Relaxed structures: AlN

A uniaxial stress strained AlN along [110]. Positive strain is tensile. The atoms and the rest of the lattice relaxed, so that the only stress is the imposed one.

AlN (F-43m), relaxed in HSEsol (our DFT code):
{"group": "F-43m", "cell": {"a": 4.348}, "sites": [["Al", "4a", 0, 0, 0], ["N", "4c", 0.25, 0.25, 0.25]]}

AlN (F-43m), -1% uniaxial strain along [110], relaxed in r2SCAN (our DFT code):
{"group": "Imm2", "cell": {"a": 3.059, "b": 3.086, "c": 4.395}, "sites": [["Al", "2a", 0, 0, 0.0006], ["N", "2b", 0, 0.5, 0.2494]]}

AlN (F-43m), -1% uniaxial strain along [110], relaxed in PBEsol (Quantum ESPRESSO):
{"group": "Imm2", "cell": {"a": 3.066, "b": 3.093, "c": 4.407}, "sites": [["Al", "2a", 0, 0, 0.0006], ["N", "2b", 0, 0.5, 0.2494]]}

AlN (F-43m), -1% uniaxial strain along [110], relaxed in TM (VASP):
{"group": "Imm2", "cell": {"a": 3.057, "b": 3.084, "c": 4.395}, "sites": [["Al", "2a", 0, 0, 0.0006], ["N", "2b", 0, 0.5, 0.2494]]}

AlN (F-43m), -1% uniaxial strain along [110], relaxed in r2SCAN+rVV10 (our DFT code):
{"group": "Imm2", "cell": {"a": 3.056, "b": 3.082, "c": 4.391}, "sites": [["Al", "2a", 0, 0, 0.0006], ["N", "2b", 0, 0.5, 0.2494]]}

AlN (F-43m), -1% uniaxial strain along [110], relaxed in HSEsol (our DFT code):
{"group": "Imm2", "cell": {"a": 3.044, "b": 3.07, "c": 4.375}, "sites": [["Al", "2a", 0, 0, 0.0006], ["N", "2b", 0, 0.5, 0.2494]]}

AlN (F-43m), -1% uniaxial strain along [110], relaxed in HSE06 (VASP):
{"group": "Imm2", "cell": {"a": 3.055, "b": 3.082, "c": 4.391}, "sites": [["Al", "2a", 0, 0, 0.0006], ["N", "2b", 0, 0.5, 0.2494]]}

AlN (F-43m), -1% uniaxial strain along [110], relaxed in optB88-vdW (CP2K):
{"group": "Imm2", "cell": {"a": 3.074, "b": 3.101, "c": 4.417}, "sites": [["Al", "2a", 0, 0, 0.0005], ["N", "2b", 0, 0.5, 0.2495]]}

AlN (F-43m), -2% uniaxial strain along [110], relaxed in r2SCAN (our DFT code):
{"group": "Imm2", "cell": {"a": 3.028, "b": 3.082, "c": 4.42}, "sites": [["Al", "2a", 0, 0, 0.0012], ["N", "2b", 0, 0.5, 0.2488]]}

AlN (F-43m), -2% uniaxial strain along [110], relaxed in PBEsol (Quantum ESPRESSO):
{"group": "Imm2", "cell": {"a": 3.035, "b": 3.089, "c": 4.433}, "sites": [["Al", "2a", 0, 0, 0.0012], ["N", "2b", 0, 0.5, 0.2488]]}

AlN (F-43m), -2% uniaxial strain along [110], relaxed in TM (VASP):
{"group": "Imm2", "cell": {"a": 3.027, "b": 3.08, "c": 4.42}, "sites": [["Al", "2a", 0, 0, 0.0013], ["N", "2b", 0, 0.5, 0.2487]]}

AlN (F-43m), -2% uniaxial strain along [110], relaxed in r2SCAN+rVV10 (our DFT code):
{"group": "Imm2", "cell": {"a": 3.025, "b": 3.078, "c": 4.416}, "sites": [["Al", "2a", 0, 0, 0.0012], ["N", "2b", 0, 0.5, 0.2488]]}

AlN (F-43m), -2% uniaxial strain along [110], relaxed in HSEsol (our DFT code):
{"group": "Imm2", "cell": {"a": 3.013, "b": 3.066, "c": 4.4}, "sites": [["Al", "2a", 0, 0, 0.0012], ["N", "2b", 0, 0.5, 0.2488]]}

AlN (F-43m), -2% uniaxial strain along [110], relaxed in HSE06 (VASP):
{"group": "Imm2", "cell": {"a": 3.024, "b": 3.078, "c": 4.415}, "sites": [["Al", "2a", 0, 0, 0.0012], ["N", "2b", 0, 0.5, 0.2488]]}

AlN (F-43m), -2% uniaxial strain along [110], relaxed in optB88-vdW (CP2K):
{"group": "Imm2", "cell": {"a": 3.043, "b": 3.097, "c": 4.441}, "sites": [["Al", "2a", 0, 0, 0.0011], ["N", "2b", 0, 0.5, 0.2489]]}

AlN (F-43m), -3% uniaxial strain along [110], relaxed in r2SCAN (our DFT code):
{"group": "Imm2", "cell": {"a": 2.997, "b": 3.078, "c": 4.444}, "sites": [["Al", "2a", 0, 0, 0.0018], ["N", "2b", 0, 0.5, 0.2482]]}

AlN (F-43m), -3% uniaxial strain along [110], relaxed in PBEsol (Quantum ESPRESSO):
{"group": "Imm2", "cell": {"a": 3.004, "b": 3.085, "c": 4.457}, "sites": [["Al", "2a", 0, 0, 0.0019], ["N", "2b", 0, 0.5, 0.2481]]}

AlN (F-43m), -3% uniaxial strain along [110], relaxed in LDA (VASP):
{"group": "Imm2", "cell": {"a": 2.984, "b": 3.064, "c": 4.428}, "sites": [["Al", "2a", 0, 0, 0.0019], ["N", "2b", 0, 0.5, 0.2481]]}

AlN (F-43m), -3% uniaxial strain along [110], relaxed in TM (VASP):
{"group": "Imm2", "cell": {"a": 2.996, "b": 3.076, "c": 4.445}, "sites": [["Al", "2a", 0, 0, 0.0019], ["N", "2b", 0, 0.5, 0.2481]]}

AlN (F-43m), -3% uniaxial strain along [110], relaxed in r2SCAN+rVV10 (our DFT code):
{"group": "Imm2", "cell": {"a": 2.994, "b": 3.075, "c": 4.44}, "sites": [["Al", "2a", 0, 0, 0.0018], ["N", "2b", 0, 0.5, 0.2482]]}

AlN (F-43m), -3% uniaxial strain along [110], relaxed in HSEsol (our DFT code):
{"group": "Imm2", "cell": {"a": 2.982, "b": 3.063, "c": 4.425}, "sites": [["Al", "2a", 0, 0, 0.0018], ["N", "2b", 0, 0.5, 0.2482]]}

AlN (F-43m), -3% uniaxial strain along [110], relaxed in HSE06 (VASP):
{"group": "Imm2", "cell": {"a": 2.993, "b": 3.074, "c": 4.44}, "sites": [["Al", "2a", 0, 0, 0.0018], ["N", "2b", 0, 0.5, 0.2482]]}

AlN (F-43m), -3% uniaxial strain along [110], relaxed in optB88-vdW (CP2K):
{"group": "Imm2", "cell": {"a": 3.012, "b": 3.093, "c": 4.464}, "sites": [["Al", "2a", 0, 0, 0.0017], ["N", "2b", 0, 0.5, 0.2483]]}

AlN (F-43m), -3% uniaxial strain along [110], other dimensions held, relaxed in r2SCAN (our DFT code):
{"group": "Imm2", "cell": {"a": 2.997, "b": 3.09, "c": 4.37}, "sites": [["Al", "2a", 0, 0, 0.9978], ["N", "2b", 0, 0.5, 0.7522]]}

AlN (F-43m), -3% uniaxial strain along [110], other dimensions held, relaxed in PBEsol (Quantum ESPRESSO):
{"group": "Imm2", "cell": {"a": 3.004, "b": 3.097, "c": 4.38}, "sites": [["Al", "2a", 0, 0, 0.9977], ["N", "2b", 0, 0.5, 0.7523]]}

AlN (F-43m), -3% uniaxial strain along [110], other dimensions held, relaxed in TM (VASP):
{"group": "Imm2", "cell": {"a": 2.996, "b": 3.088, "c": 4.367}, "sites": [["Al", "2a", 0, 0, 0.9976], ["N", "2b", 0, 0.5, 0.7524]]}

AlN (F-43m), -3% uniaxial strain along [110], other dimensions held, relaxed in r2SCAN+rVV10 (our DFT code):
{"group": "Imm2", "cell": {"a": 2.994, "b": 3.087, "c": 4.365}, "sites": [["Al", "2a", 0, 0, 0.9978], ["N", "2b", 0, 0.5, 0.7522]]}

AlN (F-43m), -3% uniaxial strain along [110], other dimensions held, relaxed in HSEsol (our DFT code):
{"group": "Imm2", "cell": {"a": 2.982, "b": 3.075, "c": 4.348}, "sites": [["Al", "2a", 0, 0, 0.9977], ["N", "2b", 0, 0.5, 0.7523]]}

AlN (F-43m), -3% uniaxial strain along [110], other dimensions held, relaxed in HSE06 (VASP):
{"group": "Imm2", "cell": {"a": 2.993, "b": 3.086, "c": 4.364}, "sites": [["Al", "2a", 0, 0, 0.0022], ["N", "2b", 0, 0.5, 0.2478]]}

AlN (F-43m), -3% uniaxial strain along [110], other dimensions held, relaxed in optB88-vdW (CP2K):
{"group": "Imm2", "cell": {"a": 3.012, "b": 3.105, "c": 4.391}, "sites": [["Al", "2a", 0, 0, 0.0021], ["N", "2b", 0, 0.5, 0.2479]]}
